Relaxed surfaces of NiS (R3m)

Miller indices refer to the conventional cell with roughly a = 9.6 Å, c = 3.1 Å. A slab's termination, or an adsorbate's site, needn't be the most stable one. Unless it was free, the lattice is the bulk crystal's, which may come from another functional.

A (02-21) slab (12 Ni and 12 S atoms), relaxed in RPBE with the first 13 atoms held:
24
Lattice="5.9754 0 0 -1.8668 5.6763 0 0 0 23.273" pbc="T T F"
S 0.632 4.75 5.882
S 3.136 2.363 6.481
Ni 0.989 2.774 6.533
Ni 3.968 0.325 6.952
Ni -1.116 4.469 7.119
S 0.107 0.933 7.276
Ni 2.612 3.553 8.258
S 4.61 3.599 9.145
S 1.978 5.504 9.145
Ni 1.592 0.023 9.464
Ni -0.476 1.519 9.464
S 1.623 2.242 9.977
Ni 3.633 5.019 10.797
S 4.988 1.362 11.695
S -0.267 5.178 11.691
Ni 2.708 1.541 12.017
Ni 0.598 3.075 12.021
S 2.696 3.737 12.371
Ni 0.649 0.926 13.435
Ni 3.83 3.156 14.213
Ni 1.766 4.648 14.196
S 2.772 1.035 14.261
S 0.083 2.984 14.256
S 3.737 5.207 14.865

A (02-21) slab with H added as an adsorbate (1 H, 12 Ni and 12 S atoms), relaxed in RPBE with the first 17 atoms held:
25
Lattice="5.9754 0 0 -1.8668 5.6763 0 0 0 23.273" pbc="T T F"
S 3.757 5.217 5.91
S 2.785 1.04 6.53
S 0.101 2.983 6.534
Ni 3.849 3.162 6.561
Ni 1.781 4.654 6.575
Ni 0.664 0.926 7.35
S 2.716 3.752 8.398
Ni 2.713 1.571 8.781
Ni 0.645 3.068 8.781
S 4.966 1.376 9.1
S -0.244 5.148 9.1
Ni 3.633 5.019 9.977
S 1.623 2.242 10.797
Ni 1.592 0.023 11.31
Ni -0.476 1.519 11.31
S 4.61 3.599 11.628
S 1.978 5.504 11.628
Ni 2.54 3.48 12.423
S 0.639 0.39 13.374
Ni 4.553 0.941 13.49
Ni 4.679 3.869 13.839
S 3.038 2.294 14.239
Ni 0.858 2.244 14.369
S -0.109 3.702 15.722
H 0.711 4.786 15.655

A (02-21) slab with H added as an adsorbate (1 H, 12 Ni and 12 S atoms), relaxed in RPBE with the first 17 atoms held:
25
Lattice="5.9754 0 0 -1.8668 5.6763 0 0 0 23.273" pbc="T T F"
S 3.757 5.217 5.91
S 2.785 1.04 6.53
S 0.101 2.983 6.534
Ni 3.849 3.162 6.561
Ni 1.781 4.654 6.575
Ni 0.664 0.926 7.35
S 2.716 3.752 8.398
Ni 2.713 1.571 8.781
Ni 0.645 3.068 8.781
S 4.966 1.376 9.1
S -0.244 5.148 9.1
Ni 3.633 5.019 9.977
S 1.623 2.242 10.797
Ni 1.592 0.023 11.31
Ni -0.476 1.519 11.31
S 4.61 3.599 11.628
S 1.978 5.504 11.628
Ni 2.608 3.567 12.539
S 0.197 0.867 13.454
Ni -0.851 4.475 13.65
Ni 4.014 0.34 13.794
H -0.658 3.002 14.19
S 3.072 2.303 14.307
Ni 0.936 2.781 14.259
S 0.813 4.808 15.001

A (02-21) slab with H added as an adsorbate (1 H, 12 Ni and 12 S atoms), relaxed in RPBE with the first 17 atoms held:
25
Lattice="5.9754 0 0 -1.8668 5.6763 0 0 0 23.273" pbc="T T F"
S 3.757 5.217 5.91
S 2.785 1.04 6.53
S 0.101 2.983 6.534
Ni 3.849 3.162 6.561
Ni 1.781 4.654 6.575
Ni 0.664 0.926 7.35
S 2.716 3.752 8.398
Ni 2.713 1.571 8.781
Ni 0.645 3.068 8.781
S 4.966 1.376 9.1
S -0.244 5.148 9.1
Ni 3.633 5.019 9.977
S 1.623 2.242 10.797
Ni 1.592 0.023 11.31
Ni -0.476 1.519 11.31
S 4.61 3.599 11.628
S 1.978 5.504 11.628
Ni 2.584 3.501 12.443
S 0.189 0.94 13.483
Ni 4.498 4.411 13.748
Ni 4.085 0.332 13.812
S 3.367 2.417 14.281
Ni 1.227 2.57 14.391
S 0.555 4.606 14.761
H 0.359 4.883 16.085

A (02-21) slab (12 Ni and 12 S atoms), relaxed in RPBE with the first 17 atoms held:
24
Lattice="5.9754 0 0 -1.8668 5.6763 0 0 0 23.273" pbc="T T F"
S 3.757 5.217 5.91
S 2.785 1.04 6.53
S 0.101 2.983 6.534
Ni 3.849 3.162 6.561
Ni 1.781 4.654 6.575
Ni 0.664 0.926 7.35
S 2.716 3.752 8.398
Ni 2.713 1.571 8.781
Ni 0.645 3.068 8.781
S 4.966 1.376 9.1
S -0.244 5.148 9.1
Ni 3.633 5.019 9.977
S 1.623 2.242 10.797
Ni 1.592 0.023 11.31
Ni -0.476 1.519 11.31
S 4.61 3.599 11.628
S 1.978 5.504 11.628
Ni 2.553 3.475 12.427
S 0.637 0.391 13.389
Ni 4.55 0.95 13.492
Ni 4.707 3.84 13.86
S 3.068 2.318 14.25
Ni 0.912 2.29 14.351
S 0.121 3.879 15.482

A (02-21) slab with S added as an adsorbate (12 Ni and 13 S atoms), relaxed in RPBE with the first 17 atoms held:
25
Lattice="5.9754 0 0 -1.8668 5.6763 0 0 0 23.273" pbc="T T F"
S 3.757 5.217 5.91
S 2.785 1.04 6.53
S 0.101 2.983 6.534
Ni 3.849 3.162 6.561
Ni 1.781 4.654 6.575
Ni 0.664 0.926 7.35
S 2.716 3.752 8.398
Ni 2.713 1.571 8.781
Ni 0.645 3.068 8.781
S 4.966 1.376 9.1
S -0.244 5.148 9.1
Ni 3.633 5.019 9.977
S 1.623 2.242 10.797
Ni 1.592 0.023 11.31
Ni -0.476 1.519 11.31
S 4.61 3.599 11.628
S 1.978 5.504 11.628
Ni 2.551 3.493 12.375
S 0.417 0.844 13.418
Ni 4.258 0.252 13.784
Ni 4.426 4.258 13.816
S 3.336 2.254 14.082
Ni 1.255 2.628 14.513
S 1.637 4.619 15.415
S -0.308 3.824 15.539

A (02-21) slab with S added as an adsorbate (12 Ni and 13 S atoms), relaxed in RPBE with the first 17 atoms held:
25
Lattice="5.9754 0 0 -1.8668 5.6763 0 0 0 23.273" pbc="T T F"
S 3.757 5.217 5.91
S 2.785 1.04 6.53
S 0.101 2.983 6.534
Ni 3.849 3.162 6.561
Ni 1.781 4.654 6.575
Ni 0.664 0.926 7.35
S 2.716 3.752 8.398
Ni 2.713 1.571 8.781
Ni 0.645 3.068 8.781
S 4.966 1.376 9.1
S -0.244 5.148 9.1
Ni 3.633 5.019 9.977
S 1.623 2.242 10.797
Ni 1.592 0.023 11.31
Ni -0.476 1.519 11.31
S 4.61 3.599 11.628
S 1.978 5.504 11.628
Ni 2.56 3.537 12.662
S 0.557 0.77 13.142
Ni 4.486 0.183 13.831
Ni -1.225 4.317 13.83
S 3.524 2.224 14.33
S 1.013 4.042 14.332
Ni 1.371 1.891 14.766
S 0.089 0.119 15.543

A (02-21) slab (12 Ni and 12 S atoms), relaxed in RPBE with the first 17 atoms held:
24
Lattice="5.9754 0 0 -1.8668 5.6763 0 0 0 23.273" pbc="T T F"
S 3.757 5.217 5.91
S 2.785 1.04 6.53
S 0.101 2.983 6.534
Ni 3.849 3.162 6.561
Ni 1.781 4.654 6.575
Ni 0.664 0.926 7.35
S 2.716 3.752 8.398
Ni 2.713 1.571 8.781
Ni 0.645 3.068 8.781
S 4.966 1.376 9.1
S -0.244 5.148 9.1
Ni 3.633 5.019 9.977
S 1.623 2.242 10.797
Ni 1.592 0.023 11.31
Ni -0.476 1.519 11.31
S 4.61 3.599 11.628
S 1.978 5.504 11.628
Ni 2.613 3.549 12.514
S 0.12 0.927 13.492
Ni -1.117 4.455 13.659
Ni 3.98 0.322 13.821
Ni 0.996 2.771 14.237
S 3.15 2.365 14.293
S 0.637 4.748 14.89
